Relaxed surfaces of Mo5Nb5Si6 (Cm)

Miller indices refer to the conventional cell with roughly a = 13.9 Å, b = 5.0 Å, c = 9.8 Å, beta = 135.0°. A slab's termination, or an adsorbate's site, needn't be the most stable one. Unless it was free, the lattice is the bulk crystal's, which may come from another functional.

A (100) slab (15 Mo, 15 Nb and 18 Si atoms), relaxed in r2SCAN with the first 16 atoms held:
48
Lattice="4.9971 0 0 0 9.8522 0 0 0 28.6295" pbc="T T F"
Mo 2.499 0.536 12.287
Nb 0 4.871 12.307
Si 1.254 2.681 13.048
Si 3.743 2.681 13.048
Mo 1.248 7.639 13.04
Mo 3.749 7.639 13.04
Mo 0 0.539 13.805
Mo 2.499 4.857 13.784
Si 2.499 9.264 14.613
Si 0 6.049 14.668
Nb 2.499 1.946 15.23
Nb 0 3.534 15.231
Nb 2.499 6.873 15.734
Nb 0 8.436 15.743
Si 0 1.121 16.341
Si 2.499 4.345 16.342
Nb 2.499 0.081 7.555
Mo 0 5.436 7.709
Si 1.258 7.637 7.923
Si 3.739 7.637 7.923
Mo 1.266 2.704 8.277
Mo 3.731 2.704 8.277
Mo 2.499 5.446 8.908
Mo 0 9.811 8.862
Si 2.499 1.096 9.848
Si 0 4.301 9.819
Nb 0 6.878 10.21
Nb 2.499 8.398 10.245
Nb 0 1.912 10.864
Nb 2.499 3.516 10.861
Si 2.499 6.049 11.431
Si 0 9.24 11.41
Mo 0 5.451 17.191
Nb 2.499 9.813 17.205
Mo 1.248 2.719 17.919
Mo 3.749 2.719 17.919
Si 1.236 7.614 18.013
Si 3.761 7.614 18.013
Mo 2.499 5.442 18.675
Mo 0 9.835 18.673
Si 2.499 1.204 19.592
Si 0 4.265 19.556
Nb 0 6.769 20.216
Nb 2.499 8.528 20.19
Nb 0 1.759 20.502
Nb 2.499 3.701 20.503
Si 2.499 6.181 21.2
Si 0 9.122 21.199

A (40-3) slab (20 Mo, 20 Nb and 24 Si atoms), relaxed in r2SCAN with the first 24 atoms held:
64
Lattice="4.9971 0 0 -2.4985 15.4931 0 0 0 26.8076" pbc="T T F"
Si 2.499 8.818 11.102
Mo 2.499 6.246 11.347
Mo 0 4.809 11.832
Nb 0 13.693 12.011
Mo -1.251 10.867 12.094
Mo 1.251 10.867 12.094
Nb 0 8.069 12.222
Nb 2.499 1.397 12.351
Mo 2.499 15.485 12.806
Si 2.499 12.897 13.132
Si 0 2.589 13.189
Nb 2.499 3.903 13.619
Si 1.254 6.206 13.623
Si 3.743 6.206 13.623
Nb 2.499 8.556 13.708
Si 0 9.891 14.134
Si 0 15.024 14.217
Mo 0 12.453 14.462
Mo 2.499 11.015 14.947
Nb 0 4.407 15.125
Mo 1.251 1.581 15.208
Mo 3.747 1.581 15.208
Nb 2.499 14.276 15.336
Nb 0 7.604 15.465
Si -1.193 9.242 7.375
Si 1.193 9.242 7.375
Nb 0 6.936 7.567
Nb 0 11.61 7.619
Si 2.499 13.074 7.814
Si 0 2.586 8.021
Mo 0 0.083 8.422
Mo 0 14.059 8.815
Nb 2.499 7.456 8.863
Nb 2.499 1.88 9.006
Mo 1.232 4.666 9.045
Mo 3.765 4.666 9.045
Nb 2.499 10.698 9.139
Mo 0 9.263 9.735
Si 0 6.702 10.06
Si 0 11.849 10.102
Si 1.25 0.023 10.531
Si 3.747 0.023 10.531
Nb 2.499 13.209 10.508
Nb 0 2.34 10.634
Si 2.499 3.665 11.017
Mo 2.499 6.163 15.96
Si 2.499 3.571 16.294
Si 2.499 8.832 16.26
Nb 0 10.146 16.68
Si -1.269 12.435 16.736
Si 1.269 12.435 16.736
Nb 0 14.782 16.82
Si 0 0.627 17.31
Mo 0 3.144 17.383
Si 0 5.69 17.552
Mo 2.499 1.565 17.964
Mo -1.234 7.876 18.191
Mo 1.234 7.876 18.191
Nb 2.499 5.118 18.31
Nb 2.499 10.647 18.301
Nb 2.499 13.877 18.573
Mo 0 12.4 18.855
Si 0 9.912 19.306
Si 0 14.844 19.461

A (20-3) slab (20 Mo, 20 Nb and 24 Si atoms), relaxed in r2SCAN with the first 24 atoms held:
64
Lattice="4.9971 0 0 2.4985 15.4989 0 0 0 26.7957" pbc="T T F"
Si 2.499 4.954 11.089
Mo 2.499 7.543 11.345
Mo 4.997 8.982 11.825
Nb 4.997 0.116 11.987
Mo 1.248 2.932 12.093
Mo 3.749 2.932 12.093
Nb 4.997 5.743 12.225
Mo 2.499 12.399 12.331
Nb 4.997 13.795 12.815
Si 2.499 0.924 13.132
Si 4.997 11.182 13.179
Si 1.244 7.578 13.616
Si 3.753 7.578 13.616
Nb 2.499 9.909 13.621
Nb 2.499 5.237 13.73
Si 4.997 3.926 14.145
Si 2.499 14.24 14.203
Mo 4.997 1.331 14.458
Mo 2.499 2.77 14.938
Nb 4.997 9.402 15.101
Mo 3.749 12.219 15.206
Mo 6.245 12.219 15.206
Nb 4.997 15.03 15.338
Mo 4.997 6.187 15.444
Si 1.231 4.52 7.328
Si 3.767 4.52 7.328
Nb 4.997 2.224 7.637
Nb 4.997 6.839 7.563
Si 2.499 0.777 7.863
Si 4.997 11.226 8.04
Mo 4.997 13.738 8.409
Nb 2.499 6.345 8.834
Mo 2.499 15.225 8.789
Mo 3.759 9.143 9.047
Mo 6.235 9.143 9.047
Nb 2.499 11.923 9.005
Mo 2.499 3.095 9.158
Nb 4.997 4.511 9.711
Si 4.997 1.907 10.097
Si 4.997 7.119 10.053
Nb 2.499 0.602 10.513
Si 3.735 13.771 10.519
Si 6.259 13.771 10.519
Nb 4.997 11.47 10.658
Si 2.499 10.159 11.032
Nb 2.499 7.615 15.957
Si 2.499 4.935 16.255
Si 2.499 10.233 16.294
Si 1.263 1.366 16.744
Si 3.734 1.366 16.744
Nb 4.997 3.671 16.702
Nb 2.499 14.513 16.825
Si 4.997 13.18 17.341
Mo 4.997 10.651 17.37
Si 4.997 8.094 17.52
Mo 2.499 12.206 17.967
Mo 1.248 5.944 18.18
Mo 3.749 5.944 18.18
Nb 2.499 3.177 18.291
Nb 2.499 8.744 18.373
Mo 4.997 15.441 18.448
Nb 4.997 1.377 18.977
Si 4.997 3.958 19.323
Si 2.499 14.328 19.426
